Relaxed structures: F-43m GaSb(100) on Pnma LaAsTe(101)

6 cells of GaSb(100) on 2 of LaAsTe(101), with [011] along [010]; the film is strained by +0.5% and −3.2% in the plane and +1.5% along its normal. The learned potential PET-MAD placed the film on the substrate, for up to three pairs of terminations. DFT then relaxed up to 6 Å on each side of the interface, with the rest of the substrate held and the rest of the film rigid, and the same atoms of each slab alone.

The interface (32 As, 48 Ga, 32 La, 48 Sb and 32 Te atoms), relaxed in r2SCAN+rVV10:
192
Lattice="-8.3667 0 0 -4.1834 -13.0274 0 0 0 64" pbc="T T F"
Te -9.426 -11.731 7.443
Te -5.242 -11.731 7.443
La -7.335 -9.368 7.968
La -3.152 -9.368 7.968
Te -7.312 -6.29 8.682
Te -3.128 -6.29 8.682
As -5.241 -2.706 9.504
As -1.058 -2.706 9.504
La -7.327 -0.194 9.543
La -3.143 -0.194 9.543
As -9.431 -8.588 10.07
As -5.248 -8.588 10.07
As -11.512 -10.084 10.753
As -7.329 -10.084 10.753
La -9.408 -5.398 10.982
La -5.225 -5.398 10.982
As -7.33 -2.834 11.032
As -3.146 -2.834 11.032
Te -9.415 -12.522 11.909
Te -5.231 -12.522 11.909
La -9.413 -9.336 13.043
La -5.229 -9.336 13.043
Te -7.321 -6.86 13.1
Te -3.138 -6.86 13.1
Te -9.413 -3.492 13.834
Te -5.229 -3.492 13.834
La -7.321 -1.016 13.891
La -3.138 -1.016 13.891
Te -11.504 -10.89 14.993
Te -7.321 -10.89 14.993
As -9.413 -7.465 15.81
As -5.229 -7.465 15.81
La -7.321 -4.961 15.849
La -3.138 -4.961 15.849
As -5.229 -0.316 16.294
As -1.046 -0.316 16.294
As -7.321 -1.797 16.92
As -3.138 -1.797 16.92
La -9.413 -10.179 17.366
La -5.229 -10.179 17.366
As -7.321 -7.676 17.405
As -3.138 -7.676 17.405
Te -9.413 -4.25 18.221
Te -5.229 -4.25 18.221
La -5.229 -1.097 19.324
La -1.046 -1.097 19.324
Te -11.504 -11.648 19.381
Te -7.321 -11.648 19.381
Te -9.413 -8.281 20.115
Te -5.229 -8.281 20.115
La -7.321 -5.804 20.172
La -3.138 -5.804 20.172
Te -7.321 -2.651 21.274
Te -3.138 -2.651 21.274
As -9.413 -12.253 22.091
As -5.229 -12.253 22.091
La -7.321 -9.75 22.13
La -3.138 -9.75 22.13
As -9.413 -5.104 22.576
As -5.229 -5.104 22.576
As -7.321 -6.586 23.201
As -3.138 -6.586 23.201
La -5.229 -1.94 23.647
La -1.046 -1.94 23.647
As -11.504 -12.464 23.686
As -7.321 -12.464 23.686
Te -9.413 -9.039 24.503
Te -5.229 -9.039 24.503
La -9.413 -5.885 25.605
La -5.229 -5.885 25.605
Te -7.321 -3.409 25.662
Te -3.138 -3.409 25.662
Te -5.229 -0.042 26.396
Te -1.046 -0.042 26.396
La -11.504 -10.593 26.453
La -7.321 -10.593 26.453
Te -7.321 -7.426 27.586
Te -3.138 -7.411 27.575
As -9.377 -4.059 28.447
As -5.262 -4.059 28.447
La -3.137 -1.5 28.406
La -7.32 -1.492 28.505
As -9.427 -9.878 28.79
As -5.215 -9.878 28.79
As -11.503 -11.359 29.415
As -7.32 -11.42 29.426
La -9.412 -6.754 29.951
La -5.23 -6.754 29.951
As -3.136 -4.211 30.04
As -7.319 -4.196 30.057
Te -5.179 -0.751 30.8
Te -1.093 -0.75 30.798
La -9.387 -10.718 31.669
La -5.255 -10.718 31.669
Te -3.137 -8.283 32.017
Te -7.321 -8.191 31.952
Ga -3.135 -2.383 32.221
Ga -7.319 -6.195 33.975
Ga -11.501 -9.87 34.387
Sb -9.829 -5.778 34.491
Sb -4.81 -5.775 34.491
Sb -8.792 -1.604 34.566
Sb -5.851 -1.599 34.568
Sb -8.992 -10.338 34.879
Sb -5.642 -10.339 34.88
Ga -9.41 -7.906 36.141
Ga -5.224 -7.906 36.14
Ga -9.357 -3.686 36.165
Ga -5.281 -3.684 36.165
Ga -9.459 -12.645 36.253
Ga -5.178 -12.647 36.254
Sb -3.135 -3.712 37.729
Sb -7.319 -12.496 37.779
Sb -11.502 -12.412 37.848
Sb -3.134 -8.087 37.76
Sb -7.316 -8.049 37.759
Sb -7.319 -3.786 37.81
Ga -11.501 -10.263 39.291
Ga -7.317 -10.263 39.291
Ga -7.317 -5.921 39.291
Ga -3.134 -5.921 39.291
Ga -7.317 -1.579 39.291
Ga -3.134 -1.579 39.291
Sb -9.409 -10.263 40.875
Sb -5.226 -10.263 40.875
Sb -9.409 -5.921 40.875
Sb -5.226 -5.921 40.875
Sb -5.226 -1.578 40.875
Sb -1.042 -1.578 40.875
Ga -9.409 -12.435 42.391
Ga -5.226 -12.435 42.391
Ga -9.409 -8.092 42.391
Ga -5.226 -8.092 42.391
Ga -9.409 -3.75 42.391
Ga -5.226 -3.75 42.391
Sb -11.501 -12.434 43.974
Sb -7.317 -12.434 43.974
Sb -7.317 -8.092 43.974
Sb -3.134 -8.092 43.974
Sb -7.317 -3.749 43.974
Sb -3.134 -3.749 43.974
Ga -11.501 -10.263 45.49
Ga -7.317 -10.263 45.49
Ga -7.317 -5.921 45.49
Ga -3.134 -5.921 45.49
Ga -7.317 -1.579 45.49
Ga -3.134 -1.579 45.49
Sb -9.409 -10.263 47.074
Sb -5.226 -10.263 47.074
Sb -9.409 -5.921 47.074
Sb -5.226 -5.921 47.074
Sb -5.226 -1.578 47.074
Sb -1.042 -1.578 47.074
Ga -9.409 -12.435 48.589
Ga -5.226 -12.435 48.589
Ga -9.409 -8.092 48.589
Ga -5.226 -8.092 48.589
Ga -9.409 -3.75 48.589
Ga -5.226 -3.75 48.589
Sb -11.501 -12.434 50.173
Sb -7.317 -12.434 50.173
Sb -7.317 -8.092 50.173
Sb -3.134 -8.092 50.173
Sb -7.317 -3.749 50.173
Sb -3.134 -3.749 50.173
Ga -11.501 -10.263 51.689
Ga -7.317 -10.263 51.689
Ga -7.317 -5.921 51.689
Ga -3.134 -5.921 51.689
Ga -7.317 -1.579 51.689
Ga -3.134 -1.579 51.689
Sb -9.398 -10.258 53.263
Sb -5.235 -10.258 53.263
Sb -9.418 -5.915 53.263
Sb -5.215 -5.916 53.263
Sb -5.235 -1.573 53.263
Sb -1.032 -1.573 53.263
Ga -9.41 -12.43 54.827
Ga -5.229 -12.429 54.824
Ga -9.412 -8.086 54.824
Ga -5.227 -8.087 54.827
Ga -9.41 -3.745 54.827
Ga -5.229 -3.744 54.824
Sb -7.316 -12.758 56.482
Sb -11.505 -12.103 56.483
Sb -3.132 -8.416 56.482
Sb -7.321 -7.76 56.483
Sb -7.316 -4.073 56.482
Sb -3.138 -3.418 56.483
Ga -7.316 -10.26 56.559
Ga -3.132 -5.918 56.559
Ga -7.316 -1.575 56.559

The strained slab of F-43m GaSb(100) alone (48 Ga and 48 Sb atoms), relaxed in r2SCAN+rVV10:
96
Lattice="-8.3667 0 0 -4.1834 -13.0274 0 0 0 35.84" pbc="T T F"
Ga -11.497 -10.269 6.91
Ga -7.314 -5.926 6.912
Ga -3.13 -1.583 6.911
Sb -8.965 -10.269 6.993
Sb -5.662 -10.269 6.993
Sb -9.846 -5.926 6.993
Sb -4.781 -5.927 6.994
Sb -5.663 -1.584 6.993
Sb -0.598 -1.584 6.993
Ga -9.405 -12.44 8.613
Ga -5.222 -12.44 8.613
Ga -9.405 -8.098 8.613
Ga -5.222 -8.098 8.613
Ga -9.405 -3.755 8.613
Ga -5.222 -3.755 8.613
Sb -7.314 -12.457 10.218
Sb -11.497 -12.423 10.218
Sb -7.314 -8.081 10.218
Sb -3.13 -8.115 10.218
Sb -7.314 -3.772 10.218
Sb -3.13 -3.738 10.218
Ga -11.497 -10.269 11.728
Ga -7.314 -10.269 11.728
Ga -7.314 -5.926 11.728
Ga -3.13 -5.926 11.728
Ga -7.314 -1.584 11.728
Ga -3.13 -1.584 11.728
Sb -9.405 -10.268 13.312
Sb -5.222 -10.268 13.312
Sb -9.405 -5.926 13.312
Sb -5.222 -5.926 13.312
Sb -5.222 -1.584 13.312
Sb -1.038 -1.584 13.312
Ga -9.405 -12.44 14.828
Ga -5.222 -12.44 14.828
Ga -9.405 -8.098 14.828
Ga -5.222 -8.098 14.828
Ga -9.405 -3.755 14.828
Ga -5.222 -3.755 14.828
Sb -11.497 -12.44 16.411
Sb -7.313 -12.44 16.411
Sb -7.313 -8.097 16.411
Sb -3.13 -8.097 16.411
Sb -7.313 -3.755 16.411
Sb -3.13 -3.755 16.411
Ga -11.497 -10.269 17.927
Ga -7.314 -10.269 17.927
Ga -7.314 -5.926 17.927
Ga -3.13 -5.926 17.927
Ga -7.314 -1.584 17.927
Ga -3.13 -1.584 17.927
Sb -9.405 -10.268 19.51
Sb -5.222 -10.268 19.51
Sb -9.405 -5.926 19.51
Sb -5.222 -5.926 19.51
Sb -5.222 -1.584 19.51
Sb -1.038 -1.584 19.51
Ga -9.405 -12.44 21.026
Ga -5.222 -12.44 21.026
Ga -9.405 -8.098 21.026
Ga -5.222 -8.098 21.026
Ga -9.405 -3.755 21.026
Ga -5.222 -3.755 21.026
Sb -11.497 -12.44 22.61
Sb -7.313 -12.44 22.61
Sb -7.313 -8.097 22.61
Sb -3.13 -8.097 22.61
Sb -7.313 -3.755 22.61
Sb -3.13 -3.755 22.61
Ga -11.497 -10.269 24.126
Ga -7.314 -10.269 24.126
Ga -7.314 -5.926 24.126
Ga -3.13 -5.926 24.126
Ga -7.314 -1.584 24.126
Ga -3.13 -1.584 24.126
Sb -9.395 -10.263 25.7
Sb -5.231 -10.263 25.7
Sb -9.414 -5.92 25.7
Sb -5.211 -5.921 25.7
Sb -5.231 -1.578 25.7
Sb -1.028 -1.579 25.7
Ga -9.406 -12.435 27.264
Ga -5.225 -12.434 27.261
Ga -9.408 -8.092 27.261
Ga -5.223 -8.093 27.264
Ga -9.406 -3.75 27.264
Ga -5.225 -3.749 27.261
Sb -7.312 -12.764 28.919
Sb -11.501 -12.108 28.92
Sb -3.129 -8.421 28.919
Sb -7.318 -7.766 28.92
Sb -7.312 -4.079 28.919
Sb -3.134 -3.423 28.92
Ga -7.312 -10.266 28.996
Ga -3.129 -5.923 28.996
Ga -7.312 -1.581 28.996

The interface (32 As, 48 Ga, 32 La, 48 Sb and 32 Te atoms), relaxed in r2SCAN+rVV10:
192
Lattice="-8.3667 0 0 -4.1834 -13.0274 0 0 0 64" pbc="T T F"
Te -9.426 -11.731 6.545
Te -5.242 -11.731 6.545
La -7.335 -9.368 7.069
La -3.152 -9.368 7.069
Te -7.312 -6.29 7.784
Te -3.128 -6.29 7.784
As -5.241 -2.706 8.606
As -1.058 -2.706 8.606
La -7.327 -0.194 8.645
La -3.143 -0.194 8.645
As -9.431 -8.588 9.171
As -5.248 -8.588 9.171
As -11.512 -10.084 9.855
As -7.329 -10.084 9.855
La -9.408 -5.398 10.083
La -5.225 -5.398 10.083
As -7.33 -2.834 10.134
As -3.146 -2.834 10.134
Te -9.415 -12.522 11.011
Te -5.231 -12.522 11.011
La -9.413 -9.336 12.144
La -5.229 -9.336 12.144
Te -7.321 -6.86 12.201
Te -3.138 -6.86 12.201
Te -9.413 -3.492 12.935
Te -5.229 -3.492 12.935
La -7.321 -1.016 12.992
La -3.138 -1.016 12.992
Te -11.504 -10.89 14.095
Te -7.321 -10.89 14.095
As -9.413 -7.465 14.912
As -5.229 -7.465 14.912
La -7.321 -4.961 14.95
La -3.138 -4.961 14.95
As -5.229 -0.316 15.396
As -1.046 -0.316 15.396
As -7.321 -1.797 16.022
As -3.138 -1.797 16.022
La -9.413 -10.179 16.468
La -5.229 -10.179 16.468
As -7.321 -7.676 16.506
As -3.138 -7.676 16.506
Te -9.413 -4.25 17.323
Te -5.229 -4.25 17.323
La -5.229 -1.097 18.425
La -1.046 -1.097 18.425
Te -11.504 -11.648 18.483
Te -7.321 -11.648 18.483
Te -9.413 -8.281 19.216
Te -5.229 -8.281 19.216
La -7.321 -5.804 19.273
La -3.138 -5.804 19.273
Te -7.321 -2.651 20.376
Te -3.138 -2.651 20.376
As -9.413 -12.253 21.192
As -5.229 -12.253 21.192
La -7.321 -9.75 21.231
La -3.138 -9.75 21.231
As -9.413 -5.104 21.677
As -5.229 -5.104 21.677
As -7.321 -6.586 22.303
As -3.138 -6.586 22.303
La -5.229 -1.94 22.748
La -1.046 -1.94 22.748
As -11.504 -12.464 22.787
As -7.321 -12.464 22.787
Te -9.413 -9.039 23.604
Te -5.229 -9.039 23.604
La -9.413 -5.885 24.706
La -5.229 -5.885 24.706
Te -7.321 -3.409 24.764
Te -3.138 -3.409 24.764
Te -5.229 -0.042 25.497
Te -1.046 -0.042 25.497
La -11.504 -10.593 25.554
La -7.321 -10.593 25.554
Te -7.339 -7.442 26.689
Te -3.139 -7.44 26.697
As -5.238 -4.056 27.546
La -7.335 -1.579 27.533
La -3.15 -1.491 27.55
As -9.412 -4.062 27.555
As -9.415 -9.86 27.9
As -5.251 -9.864 27.886
As -11.526 -11.379 28.519
As -7.348 -11.322 28.498
La -5.244 -6.665 29.014
La -9.432 -6.648 29.069
As -7.338 -4.212 29.113
As -3.159 -4.185 29.065
Te -5.366 -0.735 30.012
Te -0.978 -0.745 30.021
La -9.43 -10.591 30.744
La -5.264 -10.6 30.723
Te -7.339 -8.191 31.157
Te -3.194 -8.057 31.264
Sb -3.188 -1.908 31.433
Sb -11.54 -11.686 32.704
Sb -8.702 -5.279 32.81
Ga -3.38 -9.279 33.776
Ga -7.633 -7.566 33.82
Ga -3.376 -0.543 33.8
Ga -7.51 -3.229 33.94
Ga -7.545 -0.755 34.2
Ga -3.473 -3.099 34.358
Sb -9.626 -8.679 35.249
Sb -5.525 -8.585 35.204
Sb -9.752 -4.348 35.406
Sb -5.567 -4.299 35.381
Sb -1.347 -0.016 35.441
Sb -5.378 -0.08 35.499
Ga -9.605 -10.837 36.879
Ga -5.481 -10.778 36.855
Ga -9.654 -6.586 36.9
Ga -5.43 -6.526 36.886
Ga -5.418 -2.216 36.993
Ga -1.262 -2.111 36.973
Sb -11.719 -10.867 38.498
Sb -7.536 -10.867 38.498
Sb -7.536 -6.525 38.498
Sb -3.353 -6.525 38.498
Sb -7.536 -2.182 38.498
Sb -3.353 -2.182 38.498
Ga -7.536 -8.696 40.014
Ga -3.353 -8.696 40.014
Ga -7.536 -4.354 40.014
Ga -3.353 -4.354 40.014
Ga -7.536 -0.011 40.014
Ga -3.353 -0.011 40.014
Sb -9.628 -8.696 41.597
Sb -5.444 -8.696 41.597
Sb -9.628 -4.353 41.597
Sb -5.444 -4.353 41.597
Sb -5.444 -0.011 41.597
Sb -1.261 -0.011 41.597
Ga -9.628 -10.867 43.113
Ga -5.444 -10.867 43.113
Ga -9.628 -6.525 43.113
Ga -5.444 -6.525 43.113
Ga -5.444 -2.182 43.113
Ga -1.261 -2.182 43.113
Sb -11.719 -10.867 44.697
Sb -7.536 -10.867 44.697
Sb -7.536 -6.525 44.697
Sb -3.353 -6.525 44.697
Sb -7.536 -2.182 44.697
Sb -3.353 -2.182 44.697
Ga -7.536 -8.696 46.213
Ga -3.353 -8.696 46.213
Ga -7.536 -4.354 46.213
Ga -3.353 -4.354 46.213
Ga -7.536 -0.011 46.213
Ga -3.353 -0.011 46.213
Sb -9.628 -8.696 47.796
Sb -5.444 -8.696 47.796
Sb -9.628 -4.353 47.796
Sb -5.444 -4.353 47.796
Sb -5.444 -0.011 47.796
Sb -1.261 -0.011 47.796
Ga -9.628 -10.867 49.312
Ga -5.444 -10.867 49.312
Ga -9.628 -6.525 49.312
Ga -5.444 -6.525 49.312
Ga -5.444 -2.182 49.312
Ga -1.261 -2.182 49.312
Sb -11.719 -10.867 50.895
Sb -7.536 -10.867 50.895
Sb -7.536 -6.525 50.895
Sb -3.353 -6.525 50.895
Sb -7.536 -2.182 50.895
Sb -3.353 -2.182 50.895
Ga -11.716 -13.016 52.414
Ga -7.533 -8.674 52.414
Ga -3.35 -8.719 52.42
Ga -7.534 -4.376 52.42
Ga -3.35 -4.331 52.414
Ga -3.35 -0.034 52.42
Sb -9.629 -13.025 54.026
Sb -9.621 -8.687 54.025
Sb -5.446 -8.683 54.026
Sb -9.629 -4.34 54.026
Sb -5.438 -4.344 54.025
Sb -1.254 -0.002 54.025
Ga -5.987 -10.856 55.444
Ga -10.17 -6.513 55.444
Ga -5.987 -2.171 55.444
Ga -9.102 -10.856 55.459
Ga -4.919 -6.514 55.459
Ga -0.735 -2.171 55.459
Sb -7.535 -10.917 57.47
Sb -3.352 -6.575 57.47
Sb -7.535 -2.232 57.47

The strained slab of F-43m GaSb(100) alone (48 Ga and 48 Sb atoms), relaxed in r2SCAN+rVV10:
96
Lattice="-8.3667 0 0 -4.1834 -13.0274 0 0 0 40.32" pbc="T T F"
Sb -4.183 -10.868 7.586
Sb -8.368 -6.525 7.587
Sb -4.184 -2.183 7.587
Ga -11.704 -12.477 9.354
Ga -3.338 -9.258 9.355
Ga -7.521 -8.135 9.354
Ga -7.521 -4.915 9.355
Ga -3.338 -3.792 9.354
Ga -3.338 -0.573 9.355
Sb -9.613 -12.97 10.846
Sb -9.613 -8.763 10.846
Sb -5.429 -8.628 10.846
Sb -5.429 -4.421 10.846
Sb -9.613 -4.285 10.847
Sb -1.246 -0.078 10.846
Ga -5.525 -10.867 12.338
Ga -9.708 -6.525 12.338
Ga -5.525 -2.182 12.338
Ga -9.678 -10.867 12.425
Ga -5.494 -6.524 12.425
Ga -1.311 -2.182 12.425
Sb -11.781 -10.866 13.966
Sb -7.597 -10.866 13.966
Sb -7.597 -6.524 13.966
Sb -3.414 -6.524 13.966
Sb -7.597 -2.181 13.966
Sb -3.414 -2.181 13.966
Ga -7.597 -8.695 15.482
Ga -3.414 -8.695 15.482
Ga -7.597 -4.353 15.482
Ga -3.414 -4.353 15.482
Ga -7.597 -0.01 15.482
Ga -3.414 -0.01 15.482
Sb -9.689 -8.695 17.065
Sb -5.506 -8.695 17.065
Sb -9.689 -4.353 17.065
Sb -5.506 -4.353 17.065
Sb -5.506 -0.01 17.065
Sb -1.322 -0.01 17.065
Ga -9.689 -10.866 18.581
Ga -5.506 -10.866 18.581
Ga -9.689 -6.524 18.581
Ga -5.506 -6.524 18.581
Ga -5.506 -2.182 18.581
Ga -1.322 -2.182 18.581
Sb -11.781 -10.866 20.165
Sb -7.597 -10.866 20.165
Sb -7.597 -6.524 20.165
Sb -3.414 -6.524 20.165
Sb -7.597 -2.181 20.165
Sb -3.414 -2.181 20.165
Ga -7.597 -8.695 21.681
Ga -3.414 -8.695 21.681
Ga -7.597 -4.353 21.681
Ga -3.414 -4.353 21.681
Ga -7.597 -0.01 21.681
Ga -3.414 -0.01 21.681
Sb -9.689 -8.695 23.264
Sb -5.506 -8.695 23.264
Sb -9.689 -4.353 23.264
Sb -5.506 -4.353 23.264
Sb -5.506 -0.01 23.264
Sb -1.322 -0.01 23.264
Ga -9.689 -10.866 24.78
Ga -5.506 -10.866 24.78
Ga -9.689 -6.524 24.78
Ga -5.506 -6.524 24.78
Ga -5.506 -2.182 24.78
Ga -1.322 -2.182 24.78
Sb -11.781 -10.866 26.363
Sb -7.597 -10.866 26.363
Sb -7.597 -6.524 26.363
Sb -3.414 -6.524 26.363
Sb -7.597 -2.181 26.363
Sb -3.414 -2.181 26.363
Ga -11.778 -13.015 27.882
Ga -7.594 -8.673 27.882
Ga -3.412 -8.718 27.888
Ga -7.595 -4.375 27.888
Ga -3.411 -4.33 27.882
Ga -3.412 -0.033 27.888
Sb -9.691 -13.024 29.494
Sb -9.683 -8.686 29.493
Sb -5.507 -8.682 29.494
Sb -9.691 -4.339 29.494
Sb -5.499 -4.343 29.493
Sb -1.316 -0.001 29.493
Ga -9.163 -10.855 30.927
Ga -6.048 -10.855 30.912
Ga -10.232 -6.512 30.912
Ga -4.98 -6.513 30.927
Ga -6.048 -2.17 30.912
Ga -0.797 -2.17 30.927
Sb -7.597 -10.916 32.938
Sb -3.413 -6.574 32.938
Sb -7.597 -2.231 32.938
